Relaxed structures from a DFT study of dicobalt hexacarbonyl tert-butylacetylene adsorbed on bare monoclinic ZrO2(-111)

They can include metastable forms and reference structures, such as a clean host or a free molecule. Learned potentials proposed many of the starting structures, and made any amorphous part.

A slab (C12Co2H10O78Zr36), relaxed in r2SCAN+rVV10 with the first 36 atoms held:
138
Lattice="11.9703 0 0 -4.9808 11.1149 0 0 0 33" pbc="T T F"
O 8.003 3.232 5
O 2.352 6.937 5
O -3.298 10.642 5
O 10.682 0.442 5.446
O 5.032 4.147 5.446
O -0.619 7.852 5.446
O 4.436 0.532 5.537
O -1.214 4.237 5.537
O 5.106 7.942 5.537
O 8.232 0.659 5.926
Zr 9.528 2.347 5.899
O 2.582 4.364 5.926
Zr 3.877 6.052 5.899
O -3.069 8.069 5.926
Zr -1.773 9.757 5.899
O 1.8 2.027 6.142
O 8.12 5.732 6.142
O 2.47 9.437 6.142
Zr 3.832 2.599 6.155
Zr -1.819 6.304 6.155
Zr 4.501 10.009 6.155
Zr 6.307 0.128 6.431
Zr 0.589 0.353 6.428
Zr 0.657 3.833 6.431
Zr 6.909 4.058 6.428
Zr 6.976 7.538 6.431
Zr 1.258 7.763 6.428
O 5.876 2.143 6.948
O 0.226 5.848 6.948
O 6.546 9.553 6.948
O -0.562 2.257 7.149
O 5.758 5.962 7.149
O 0.108 9.667 7.149
O 8.593 3.098 7.498
O 2.943 6.803 7.498
O -2.708 10.508 7.498
O 3.768 2.932 8.134
O -1.876 6.657 8.139
O 4.443 10.367 8.14
O 6.693 0.209 8.523
O 1.039 3.919 8.505
O 7.364 7.624 8.516
O 0.242 0.302 8.733
O 6.561 4.009 8.737
O 0.917 7.72 8.741
Zr 5.554 2.067 9.054
Zr -0.113 5.774 9.05
Zr 6.203 9.486 9.059
O -1.402 4.184 9.214
O 4.925 7.877 9.208
O 4.263 0.466 9.261
Zr -0.272 2.293 9.284
Zr 6.047 5.998 9.3
Zr 0.384 9.708 9.326
Zr 8.61 3.604 9.523
Zr 2.975 7.284 9.483
Zr -2.688 11.011 9.512
O 9.746 1.732 9.594
O 4.084 5.424 9.573
O -1.572 9.133 9.58
Zr 2.794 3.827 9.745
Zr 8.469 0.153 9.769
Zr -2.851 7.535 9.757
O 1.777 1.882 10.066
O 8.099 5.593 10.072
O 2.479 9.29 10.065
O 7.305 1.984 10.3
O 1.644 5.681 10.292
O -3.996 9.393 10.301
O 4.554 2.972 10.636
O -1.063 6.676 10.67
O 5.241 10.368 10.67
O -0.25 2.818 11.298
O 6.048 6.477 11.332
O 0.408 10.068 11.383
O 3.245 7.327 11.624
O 8.88 3.632 11.675
O -2.373 11.048 11.674
O 2.453 3.754 11.839
O -3.192 7.441 11.85
O 8.103 0.044 11.865
Zr 2.216 9.145 12.208
Zr 1.407 1.85 12.371
Zr 7.672 2.056 12.431
Zr 7.752 5.526 12.373
Zr 2.032 5.757 12.381
Zr -3.62 9.445 12.382
O 0.241 0.151 12.61
Zr 4.498 3.297 12.617
O 6.513 3.852 12.629
O 5.691 1.465 12.706
Zr -1.129 7.008 12.655
Zr 5.206 10.714 12.693
O 0.942 7.591 12.764
Zr -1.199 3.552 12.897
O 0.115 5.241 12.862
O 6.455 8.912 12.888
Zr -0.631 11.022 12.918
Zr 5.146 7.223 12.966
O 9.616 1.65 13.2
O 3.909 5.344 13.239
O -1.722 9.037 13.242
O 3.281 1.774 13.341
O -2.33 5.455 13.346
O 3.994 9.122 13.254
O 0.325 2.666 13.8
O 6.68 6.34 13.824
O 1.273 10.126 13.85
O 7.348 2.203 14.847
C 0.821 10.254 15.088
O -0.312 10.835 15.105
O 5.523 10.619 15.157
O 3.693 7.548 15.549
C 7.684 1.498 15.716
C 2.964 8.373 15.902
C 4.693 10.885 15.928
Co 1.862 9.592 16.559
H 4.829 1.493 16.759
Co 8.358 0.407 16.869
C 0.551 8.554 16.975
O -0.317 7.836 17.195
H 5.99 2.572 17.564
C 5.185 1.853 17.725
C 1.725 10.968 17.911
C 9.206 1.424 18.036
H -0.997 10.561 17.984
H 4.364 2.373 18.223
C 2.732 10.128 18.176
C 5.66 0.689 18.596
O 9.793 2.088 18.757
C -0.52 10.893 18.907
H 3.297 9.714 18.996
H 3.727 0.335 19.494
H -0.213 10.017 19.481
H 7.101 1.878 19.718
C 6.244 1.23 19.908
H 5.488 1.818 20.433
H 6.564 0.416 20.561

A slab (C12Co2H10O78Zr36), relaxed in r2SCAN+rVV10 with the first 36 atoms held:
138
Lattice="11.9703 0 0 -4.9808 11.1149 0 0 0 33" pbc="T T F"
O 8.003 3.232 5
O 2.352 6.937 5
O -3.298 10.642 5
O 10.682 0.442 5.446
O 5.032 4.147 5.446
O -0.619 7.852 5.446
O 4.436 0.532 5.537
O -1.214 4.237 5.537
O 5.106 7.942 5.537
O 8.232 0.659 5.926
Zr 9.528 2.347 5.899
O 2.582 4.364 5.926
Zr 3.877 6.052 5.899
O -3.069 8.069 5.926
Zr -1.773 9.757 5.899
O 1.8 2.027 6.142
O 8.12 5.732 6.142
O 2.47 9.437 6.142
Zr 3.832 2.599 6.155
Zr -1.819 6.304 6.155
Zr 4.501 10.009 6.155
Zr 6.307 0.128 6.431
Zr 0.589 0.353 6.428
Zr 0.657 3.833 6.431
Zr 6.909 4.058 6.428
Zr 6.976 7.538 6.431
Zr 1.258 7.763 6.428
O 5.876 2.143 6.948
O 0.226 5.848 6.948
O 6.546 9.553 6.948
O -0.562 2.257 7.149
O 5.758 5.962 7.149
O 0.108 9.667 7.149
O 8.593 3.098 7.498
O 2.943 6.803 7.498
O -2.708 10.508 7.498
O 3.775 2.951 8.134
O -1.886 6.638 8.137
O 4.441 10.361 8.148
O 6.703 0.204 8.518
O 1.033 3.91 8.517
O 7.356 7.631 8.507
O 0.243 0.307 8.736
O 6.561 4.004 8.735
O 0.918 7.714 8.737
Zr 5.539 2.064 9.05
Zr -0.104 5.78 9.07
Zr 6.197 9.48 9.061
O 4.264 0.466 9.211
O 4.91 7.887 9.218
Zr -0.292 2.289 9.308
O -1.393 4.176 9.28
Zr 6.051 6.006 9.278
Zr 0.402 9.697 9.293
Zr 8.603 3.599 9.5
Zr 2.955 7.292 9.542
Zr -2.675 10.992 9.476
O 9.719 1.722 9.573
O 4.103 5.428 9.594
O -1.567 9.142 9.554
Zr 2.807 3.865 9.744
Zr 8.458 0.111 9.787
Zr -2.847 7.544 9.755
O 1.802 1.881 10.053
O 8.096 5.596 10.062
O 2.456 9.283 10.098
O 7.293 1.966 10.312
O 1.651 5.676 10.303
O -4.002 9.397 10.293
O -1.077 6.739 10.64
O 4.564 2.937 10.659
O 5.257 10.38 10.7
O 6.075 6.56 11.285
O 0.401 10.144 11.333
O -0.271 2.625 11.37
O 8.899 3.633 11.638
O -2.384 11.051 11.611
O 3.205 7.298 11.7
O 2.462 3.723 11.825
O 8.101 0.026 11.892
O -3.185 7.48 11.855
Zr 1.559 1.745 12.195
Zr 7.659 2.037 12.388
Zr 7.706 5.568 12.351
Zr 2.102 9.191 12.392
Zr -3.621 9.484 12.381
O -0.038 5.148 12.544
Zr 2.005 5.687 12.501
Zr 4.519 3.305 12.643
O 6.538 3.865 12.572
O 0.285 0.208 12.747
Zr -1.153 6.993 12.657
Zr 5.195 10.711 12.717
Zr -1.352 3.584 12.819
O 0.888 7.495 12.768
O 5.772 1.526 12.937
Zr 5.111 7.255 12.891
O 6.439 8.961 12.883
Zr -0.501 10.922 12.941
O 9.593 1.671 13.19
O 4.027 5.329 13.174
O 3.311 1.716 13.316
O -2.399 5.457 13.287
O -1.761 9.113 13.272
O 3.982 9.132 13.351
O 0.573 2.807 13.84
O 6.646 6.377 13.793
O 1.019 10.044 13.822
O 1.693 4.616 14.479
C 0.727 3.833 14.661
O 10.596 0.025 15.21
O -0.729 6.723 15.229
O 8.438 3.336 15.345
C 9.573 3.526 15.463
C -0.743 5.632 15.628
C 11.061 0.793 15.943
Co -0.739 3.943 15.916
O 2.75 1.382 16.331
C 1.656 1.605 16.585
H 2.188 5.362 16.823
Co -0.043 1.848 17.05
H 2.879 3.865 17.447
C -1.17 3.319 17.707
C 0.101 3.731 17.671
C 2.38 4.792 17.732
H 0.21 6.45 17.994
H 9.915 3.326 18.322
H 3.062 5.362 18.366
C -0.139 0.913 18.535
C 1.083 4.515 18.49
C 0.422 5.846 18.878
H -0.513 5.679 19.416
O 11.742 0.298 19.496
H 1.885 2.773 19.523
H 1.095 6.415 19.521
C 1.386 3.712 19.765
H 0.471 3.486 20.316
H 2.045 4.293 20.413

A slab (C12Co2H10O78Zr36), relaxed in r2SCAN+rVV10 with the first 36 atoms held:
138
Lattice="11.9703 0 0 -4.9808 11.1149 0 0 0 33" pbc="T T F"
O 8.003 3.232 5
O 2.352 6.937 5
O -3.298 10.642 5
O 10.682 0.442 5.446
O 5.032 4.147 5.446
O -0.619 7.852 5.446
O 4.436 0.532 5.537
O -1.214 4.237 5.537
O 5.106 7.942 5.537
O 8.232 0.659 5.926
Zr 9.528 2.347 5.899
O 2.582 4.364 5.926
Zr 3.877 6.052 5.899
O -3.069 8.069 5.926
Zr -1.773 9.757 5.899
O 1.8 2.027 6.142
O 8.12 5.732 6.142
O 2.47 9.437 6.142
Zr 3.832 2.599 6.155
Zr -1.819 6.304 6.155
Zr 4.501 10.009 6.155
Zr 6.307 0.128 6.431
Zr 0.589 0.353 6.428
Zr 0.657 3.833 6.431
Zr 6.909 4.058 6.428
Zr 6.976 7.538 6.431
Zr 1.258 7.763 6.428
O 5.876 2.143 6.948
O 0.226 5.848 6.948
O 6.546 9.553 6.948
O -0.562 2.257 7.149
O 5.758 5.962 7.149
O 0.108 9.667 7.149
O 8.593 3.098 7.498
O 2.943 6.803 7.498
O -2.708 10.508 7.498
O 3.774 2.952 8.134
O -1.886 6.638 8.136
O 4.441 10.361 8.148
O 6.702 0.204 8.518
O 1.033 3.91 8.517
O 7.356 7.632 8.507
O 0.242 0.308 8.736
O 6.561 4.004 8.735
O 0.917 7.714 8.737
Zr 5.539 2.065 9.051
Zr -0.104 5.78 9.07
Zr 6.197 9.48 9.061
O 4.264 0.466 9.21
O 4.91 7.887 9.217
Zr -0.292 2.289 9.308
O -1.393 4.176 9.28
Zr 6.05 6.007 9.278
Zr 0.402 9.696 9.293
Zr 8.602 3.599 9.5
Zr 2.955 7.292 9.543
Zr -2.676 10.993 9.476
O 9.719 1.722 9.573
O 4.103 5.428 9.594
O -1.567 9.143 9.554
Zr 2.807 3.865 9.745
Zr 8.457 0.111 9.787
Zr -2.848 7.545 9.754
O 1.802 1.882 10.053
O 8.095 5.596 10.062
O 2.456 9.283 10.098
O 7.292 1.966 10.313
O 1.651 5.676 10.304
O -4.002 9.398 10.292
O -1.077 6.741 10.638
O 4.562 2.936 10.66
O 5.256 10.38 10.699
O 6.074 6.562 11.285
O 0.401 10.144 11.332
O -0.27 2.626 11.369
O 8.897 3.632 11.639
O -2.384 11.053 11.611
O 3.205 7.299 11.701
O 2.461 3.724 11.828
O 8.099 0.026 11.891
O -3.185 7.481 11.853
Zr 1.558 1.746 12.196
Zr 7.704 5.568 12.35
Zr 7.659 2.037 12.389
Zr 2.102 9.191 12.392
Zr -3.621 9.485 12.38
O -0.038 5.15 12.543
Zr 2.005 5.688 12.503
Zr 4.518 3.306 12.645
O 6.536 3.866 12.568
O 0.285 0.208 12.743
Zr -1.154 6.995 12.655
Zr 5.196 10.712 12.716
Zr -1.352 3.585 12.816
O 0.888 7.496 12.768
O 5.771 1.527 12.938
Zr 5.111 7.256 12.892
O 6.44 8.961 12.884
Zr -0.502 10.923 12.94
O 9.596 1.666 13.185
O 4.025 5.329 13.176
O 3.309 1.714 13.319
O -2.401 5.459 13.281
O -1.762 9.114 13.271
O 3.983 9.134 13.352
O 0.567 2.81 13.841
O 6.645 6.377 13.792
O 1.019 10.044 13.822
O 1.685 4.618 14.486
C 0.717 3.837 14.662
O 10.641 0.045 15.22
O -0.739 6.732 15.222
O 8.424 3.329 15.311
C 9.559 3.518 15.436
C -0.76 5.64 15.618
C 11.112 0.811 15.949
Co -0.762 3.951 15.904
O 2.81 1.589 16.391
C 1.699 1.734 16.622
H 1.98 5.578 16.871
Co -0.019 1.887 17.059
H 2.783 4.118 17.444
C -1.222 3.309 17.685
C 0.031 3.772 17.684
C 2.221 4.998 17.762
H -0.082 6.473 18.075
H 9.844 3.284 18.271
H 2.867 5.598 18.407
C -0.084 0.949 18.543
C 0.955 4.606 18.52
C 0.195 5.873 18.943
O 11.821 0.33 19.504
H 1.895 2.908 19.508
H -0.713 5.621 19.493
H 0.832 6.485 19.586
C 1.326 3.8 19.774
H 0.433 3.49 20.322
H 1.94 4.415 20.435

A slab (C12Co2H10O78Zr36), relaxed in r2SCAN+rVV10 with the first 36 atoms held:
138
Lattice="11.9703 0 0 -4.9808 11.1149 0 0 0 33" pbc="T T F"
O 8.003 3.232 5
O 2.352 6.937 5
O -3.298 10.642 5
O 10.682 0.442 5.446
O 5.032 4.147 5.446
O -0.619 7.852 5.446
O 4.436 0.532 5.537
O -1.214 4.237 5.537
O 5.106 7.942 5.537
O 8.232 0.659 5.926
Zr 9.528 2.347 5.899
O 2.582 4.364 5.926
Zr 3.877 6.052 5.899
O -3.069 8.069 5.926
Zr -1.773 9.757 5.899
O 1.8 2.027 6.142
O 8.12 5.732 6.142
O 2.47 9.437 6.142
Zr 3.832 2.599 6.155
Zr -1.819 6.304 6.155
Zr 4.501 10.009 6.155
Zr 6.307 0.128 6.431
Zr 0.589 0.353 6.428
Zr 0.657 3.833 6.431
Zr 6.909 4.058 6.428
Zr 6.976 7.538 6.431
Zr 1.258 7.763 6.428
O 5.876 2.143 6.948
O 0.226 5.848 6.948
O 6.546 9.553 6.948
O -0.562 2.257 7.149
O 5.758 5.962 7.149
O 0.108 9.667 7.149
O 8.593 3.098 7.498
O 2.943 6.803 7.498
O -2.708 10.508 7.498
O 3.773 2.946 8.138
O -1.881 6.645 8.14
O 4.443 10.372 8.132
O 6.693 0.218 8.512
O 1.039 3.912 8.517
O 7.365 7.625 8.51
O 0.245 0.31 8.743
O 6.56 4.008 8.734
O 0.911 7.707 8.737
Zr -0.11 5.774 9.049
Zr 5.542 2.065 9.054
Zr 6.216 9.483 9.05
O 4.258 0.466 9.223
O -1.399 4.176 9.249
O 4.926 7.88 9.206
Zr -0.285 2.299 9.326
Zr 6.045 6.001 9.292
Zr 0.4 9.696 9.287
Zr 8.604 3.605 9.513
Zr 2.971 7.311 9.516
Zr -2.682 10.977 9.498
O 9.737 1.735 9.605
O 4.088 5.424 9.583
O -1.561 9.122 9.573
Zr 2.808 3.844 9.748
Zr 8.445 0.133 9.759
Zr -2.86 7.542 9.766
O 1.814 1.863 10.07
O 8.091 5.598 10.07
O 2.458 9.296 10.059
O 7.3 1.994 10.31
O 1.648 5.675 10.298
O -3.999 9.391 10.301
O 5.213 10.357 10.634
O 4.568 2.964 10.659
O -1.078 6.663 10.665
O 6.036 6.477 11.323
O 0.41 10.148 11.309
O -0.182 2.789 11.357
O 3.252 7.322 11.649
O 8.883 3.669 11.682
O -2.378 11.039 11.661
O 8.075 0.037 11.855
O 2.469 3.726 11.856
O -3.206 7.476 11.855
Zr 1.535 1.74 12.232
Zr 7.686 2.045 12.415
Zr 7.72 5.559 12.373
Zr 2.043 5.746 12.382
Zr 2.116 9.222 12.36
Zr -3.611 9.46 12.447
O 0.23 0.186 12.534
Zr 4.518 3.285 12.647
Zr -1.121 7.022 12.642
Zr 5.185 10.715 12.609
O 6.54 3.852 12.688
O 0.916 7.537 12.702
O 5.731 1.509 12.786
O 6.42 8.937 12.819
Zr -1.299 3.643 12.874
O 0.121 5.178 12.89
Zr 5.124 7.266 12.939
Zr -0.483 10.929 12.913
O 9.698 1.628 12.995
O -1.651 9.021 13.2
O 3.899 5.348 13.277
O -2.348 5.495 13.31
O 3.97 9.15 13.302
O 3.301 1.727 13.358
O 6.662 6.379 13.811
O 1.045 10.075 13.808
O 0.441 2.533 13.933
O -3.697 9.971 14.831
O 7.813 1.688 14.916
C -0.354 2.362 14.984
O -1.296 3.219 15.008
C -4.259 10.807 15.431
C 8.592 1.052 15.501
O 5.201 8.436 15.732
C 4.982 9.534 15.994
Co -0.076 0.966 16.281
Co 9.586 0.059 16.551
C 1.284 1.866 16.854
O 2.191 2.48 17.195
C 10.563 1.444 17.577
C 3.285 10.773 17.63
C 11.086 0.255 17.897
H 7.633 9.112 17.868
H 10.203 2.37 17.996
O 2.384 10.517 18.287
H 6.019 8.577 18.355
C 6.904 9.125 18.681
H 1.639 0.095 18.931
C 6.554 10.557 19.076
H 7.333 8.595 19.534
C 0.816 0.131 19.647
H 4.572 10.011 19.801
H 0.615 1.175 19.893
C 5.456 10.548 20.147
H 10.142 0.449 20.417
H -3.85 10.731 20.557
H 5.821 10.045 21.045

A slab (C12Co2H10O78Zr36), relaxed in r2SCAN+rVV10 with the first 36 atoms held:
138
Lattice="11.9703 0 0 -4.9808 11.1149 0 0 0 33" pbc="T T F"
O 8.003 3.232 5
O 2.352 6.937 5
O -3.298 10.642 5
O 10.682 0.442 5.446
O 5.032 4.147 5.446
O -0.619 7.852 5.446
O 4.436 0.532 5.537
O -1.214 4.237 5.537
O 5.106 7.942 5.537
O 8.232 0.659 5.926
Zr 9.528 2.347 5.899
O 2.582 4.364 5.926
Zr 3.877 6.052 5.899
O -3.069 8.069 5.926
Zr -1.773 9.757 5.899
O 1.8 2.027 6.142
O 8.12 5.732 6.142
O 2.47 9.437 6.142
Zr 3.832 2.599 6.155
Zr -1.819 6.304 6.155
Zr 4.501 10.009 6.155
Zr 6.307 0.128 6.431
Zr 0.589 0.353 6.428
Zr 0.657 3.833 6.431
Zr 6.909 4.058 6.428
Zr 6.976 7.538 6.431
Zr 1.258 7.763 6.428
O 5.876 2.143 6.948
O 0.226 5.848 6.948
O 6.546 9.553 6.948
O -0.562 2.257 7.149
O 5.758 5.962 7.149
O 0.108 9.667 7.149
O 8.593 3.098 7.498
O 2.943 6.803 7.498
O -2.708 10.508 7.498
O 3.775 2.954 8.14
O -1.871 6.674 8.136
O 4.444 10.379 8.14
O 6.698 0.216 8.513
O 1.046 3.916 8.51
O 7.361 7.631 8.511
O 0.244 0.308 8.738
O 6.557 4.006 8.738
O 0.914 7.715 8.74
Zr 5.542 2.061 9.05
Zr -0.108 5.774 9.046
Zr 6.198 9.491 9.074
O 4.246 0.472 9.194
O -1.405 4.184 9.179
O 4.916 7.879 9.191
Zr -0.284 2.293 9.286
Zr 6.044 6.003 9.284
Zr 0.401 9.707 9.286
Zr 8.613 3.621 9.503
Zr 2.969 7.313 9.518
Zr -2.683 11.002 9.512
O 9.743 1.739 9.623
O 4.09 5.421 9.604
O -1.55 9.132 9.614
Zr 8.475 0.116 9.787
Zr 2.805 3.835 9.754
Zr -2.858 7.543 9.755
O 1.781 1.882 10.079
O 8.094 5.612 10.051
O 2.454 9.301 10.079
O 7.299 1.978 10.299
O 1.644 5.677 10.297
O -3.994 9.39 10.299
O 4.559 2.928 10.679
O -1.094 6.627 10.669
O 5.215 10.342 10.677
O -0.219 2.869 11.298
O 6.066 6.519 11.303
O 0.451 10.262 11.295
O 8.893 3.694 11.632
O 3.263 7.334 11.647
O -2.388 11.061 11.667
O 8.127 0.061 11.907
O 2.462 3.75 11.86
O -3.199 7.471 11.86
Zr 1.456 1.806 12.302
Zr 7.659 2.095 12.358
Zr 7.739 5.573 12.368
Zr 2.036 5.765 12.375
Zr 2.124 9.249 12.37
Zr -3.618 9.477 12.399
O 0.207 0.189 12.491
O 6.523 3.893 12.627
Zr -1.125 7.022 12.64
O 0.9 7.575 12.615
Zr 4.496 3.306 12.663
Zr -1.248 3.597 12.847
Zr 5.176 10.733 12.762
O 5.753 1.558 12.938
Zr 5.128 7.277 12.901
O 6.427 8.952 12.86
Zr -0.493 10.957 12.895
O 0.132 5.234 12.968
O 9.535 1.773 13.201
O -1.653 9.039 13.18
O 3.895 5.361 13.278
O -2.34 5.465 13.347
O 3.277 1.74 13.361
O 3.967 9.119 13.363
O 0.295 2.598 13.814
O 6.653 6.382 13.807
O 1.017 10.062 13.804
O -3.545 9.992 14.893
O 5.606 11.04 14.918
Co -0.371 2.659 15.649
C 10.996 0.768 15.732
C 9.902 3.024 15.666
C -3.633 10.831 15.679
O 8.794 3.238 15.871
C 0.29 4.318 15.992
O 3.039 3.014 16.097
C 2.194 2.277 16.334
O 0.624 5.367 16.285
H 3.688 10.529 16.626
H 5.839 9.155 16.678
Co 1.049 1.023 16.807
C 10.975 0.723 17.177
C -0.51 2.031 17.463
C 5.92 9.395 17.74
C 3.843 10.795 17.673
H 8.386 0.665 17.85
H 6.971 9.339 18.029
C 5.34 10.781 18.039
H 5.372 8.636 18.302
H 3.308 10.07 18.291
C 1.777 0.58 18.355
H -0.584 2.559 18.407
O 2.288 0.289 19.335
C 10.487 0 19.52
H 11.537 0.028 19.816
H 10.034 0.964 19.764
H 5.011 10.352 20.125
